Relaxed structures: In0.625Al0.375As0.375P0.625/In0.8125Al0.1875P on InP(001)

Each layer is strained to the substrate's lattice, and an alloy is one quasirandom cell.

Bulk In0.625Al0.375As0.375P0.625, strained in its (001) plane (6 Al, 6 As, 10 In and 10 P atoms), relaxed in r2SCAN+rVV10:
32
Lattice="8.3226 0 0 0 8.3226 0 0 0 11.3899" pbc="T T T"
In 8.275 0.042 0.639
Al 8.319 4.142 0.67
Al 4.164 4.184 0.704
Al 4.21 8.303 0.671
P 2.081 4.168 1.922
P 6.241 4.166 1.925
As 2.188 8.312 2.048
P 6.131 8.313 2.046
In 6.163 2.119 3.438
In 2.163 2.166 3.485
In 2.112 6.152 3.546
In 6.21 6.198 3.496
As 8.31 2.09 4.901
P 4.181 2.206 5.029
P 8.307 6.219 4.956
P 4.18 6.118 5.077
In 4.165 0.027 6.398
Al 4.213 4.132 6.429
In 8.32 8.299 6.412
In 8.274 4.17 6.46
As 2.191 4.074 7.85
P 6.129 4.069 7.859
As 2.079 0.086 7.977
As 6.244 0.084 7.981
Al 2.064 2.125 9.344
Al 6.252 2.166 9.301
In 6.204 6.156 9.34
In 2.117 6.202 9.384
P 8.308 2.219 10.602
As 4.173 2.099 10.707
P 8.309 6.127 10.767
P 4.177 6.231 10.873

A superlattice of the two layers (14 Al, 8 As, 34 In and 40 P atoms), relaxed in r2SCAN:
96
Lattice="8.3226 0 0 0 8.3226 0 0 0 34.2222" pbc="T T T"
Al 4.189 4.196 0.643
Al 4.227 8.283 0.629
In 8.268 8.289 0.639
Al 8.303 4.189 0.652
P 2.095 4.214 1.869
P 6.235 4.187 1.916
As 2.203 8.275 2.01
P 6.122 8.293 2.04
In 6.164 2.119 3.409
In 2.166 2.171 3.408
In 2.125 6.149 3.548
In 6.199 6.196 3.507
As 0.001 2.089 4.86
P 8.311 6.216 4.947
P 4.17 2.208 4.994
P 4.178 6.119 5.091
In 4.161 0.039 6.394
Al 4.211 4.123 6.42
In 8.279 4.16 6.445
In 0.003 8.304 6.395
As 2.19 4.071 7.848
P 6.131 4.066 7.849
As 2.076 0.087 7.975
As 6.248 0.087 7.972
Al 2.061 2.125 9.344
Al 6.252 2.168 9.296
In 6.203 6.156 9.341
In 2.114 6.2 9.386
P 8.305 2.221 10.597
As 4.173 2.101 10.703
P 8.308 6.126 10.781
P 4.174 6.229 10.885
In 8.273 0.052 12.037
Al 8.32 4.131 12.068
Al 4.159 4.175 12.109
Al 4.208 8.313 12.066
P 2.074 4.142 13.341
P 6.242 4.149 13.327
As 2.185 0.021 13.445
P 6.127 0.011 13.444
In 6.16 2.122 14.877
In 2.099 6.168 14.908
In 6.213 6.202 14.866
In 2.157 2.159 14.955
P 8.305 6.245 16.321
As 8.29 2.073 16.383
P 4.17 6.117 16.413
P 4.194 2.205 16.5
Al 4.187 4.196 17.835
In 4.18 8.29 17.801
In 8.283 4.225 17.852
In 8.29 8.254 17.883
P 2.183 4.179 19.144
P 6.126 4.281 19.262
P 2.105 8.312 19.267
P 6.201 8.207 19.368
In 2.122 2.123 20.658
In 6.2 2.115 20.668
In 2.127 6.205 20.688
Al 6.194 6.209 20.697
P 8.221 6.229 21.991
P 0.003 2.087 22.067
P 4.262 6.137 22.13
P 4.159 2.184 22.194
Al 4.178 4.173 23.518
In 8.307 4.177 23.507
In 4.176 8.308 23.522
In 8.305 8.302 23.509
P 2.185 4.173 24.857
P 6.138 4.159 24.884
P 6.234 0.002 25.003
P 2.086 8.317 24.974
In 2.122 2.12 26.409
In 6.207 2.119 26.417
In 2.121 6.207 26.402
In 6.205 6.204 26.41
P 8.318 2.096 27.842
P 0.003 6.224 27.816
P 4.161 6.145 27.938
P 4.174 2.178 27.964
Al 4.175 4.177 29.294
In 8.31 4.174 29.312
In 4.181 8.308 29.328
In 8.304 8.307 29.288
P 2.198 4.157 30.628
P 2.07 0.006 30.744
P 6.126 4.26 30.696
P 6.254 8.225 30.827
In 6.212 2.125 32.14
In 2.114 6.207 32.143
Al 6.217 6.199 32.121
In 2.123 2.118 32.162
P 8.216 6.116 33.46
P 8.319 2.198 33.575
P 4.278 6.234 33.552
P 4.178 2.082 33.685
